Relaxed point defects in CaPb2S3 (C2/m)

Each is one defect in a periodic cell, named by the atoms that it adds and removes. Nearby atoms may have rearranged, and its site needn't be the most stable one. Unless it was free, the lattice is the bulk crystal's, which may come from another functional.

One S vacancy (Ca10Pb20S29), relaxed in r2SCAN+rVV10:
59
Lattice="-9.5613 0 6.7911 0 12.4101 0 -8.3711 -18.6152 -6.8022" pbc="T T T"
Pb -8.35 -12.41 -6.778
S -7.144 -14.578 -5.178
S -7.144 -10.242 -5.178
Pb -5.956 -8.133 -3.508
Pb -5.956 -4.277 -3.508
Pb -13.139 -16.574 -3.388
Pb -9.556 -14.477 -3.404
Pb -13.138 -12.41 -3.407
Pb -9.556 -10.344 -3.404
Pb -13.139 -8.246 -3.388
Pb -9.496 -6.205 -3.362
Pb -5.975 0 -3.35
S -11.692 -6.205 -1.759
S -15.605 -16.49 -1.619
S -11.998 -14.549 -1.632
S -15.468 -12.41 -1.603
S -11.998 -10.271 -1.632
S -15.605 -8.33 -1.619
S -8.398 -8.334 -1.64
S -4.699 -6.205 -1.622
S -8.398 -4.076 -1.64
S -4.81 -2.106 -1.634
S -8.269 0 -1.581
S -4.81 2.106 -1.634
Ca -14.355 -14.477 -0.012
Ca -14.355 -10.343 -0.012
Ca -10.752 -8.264 -0.028
Pb -7.171 -6.205 -0.009
Ca -10.752 -4.146 -0.028
Ca -7.165 -2.072 -0.006
Pb -10.751 0 -0.001
Pb -3.613 0 0.004
Ca -7.165 2.072 -0.006
Ca -3.603 4.133 -0.004
Ca -3.603 8.277 -0.004
Pb -14.56 -6.205 0.207
S -13.127 -8.336 1.637
S -9.644 -6.205 1.579
S -13.127 -4.074 1.637
S -9.53 -2.144 1.628
S -13.228 0 1.588
S -6.07 0 1.615
S -9.53 2.144 1.628
S -2.331 2.158 1.647
S -5.935 4.071 1.636
S -2.479 6.205 1.586
S -5.935 8.339 1.636
S -2.331 10.252 1.647
Pb -11.935 -6.205 3.384
Pb -11.979 -2.053 3.393
Pb -8.364 0 3.41
Pb -11.979 2.053 3.393
Pb -8.353 4.138 3.382
Pb -8.353 8.272 3.382
S -10.814 4.091 5.137
S -10.814 8.319 5.137
S -10.636 0 5.291
Ca -9.616 2.18 6.731
Ca -9.616 10.23 6.731
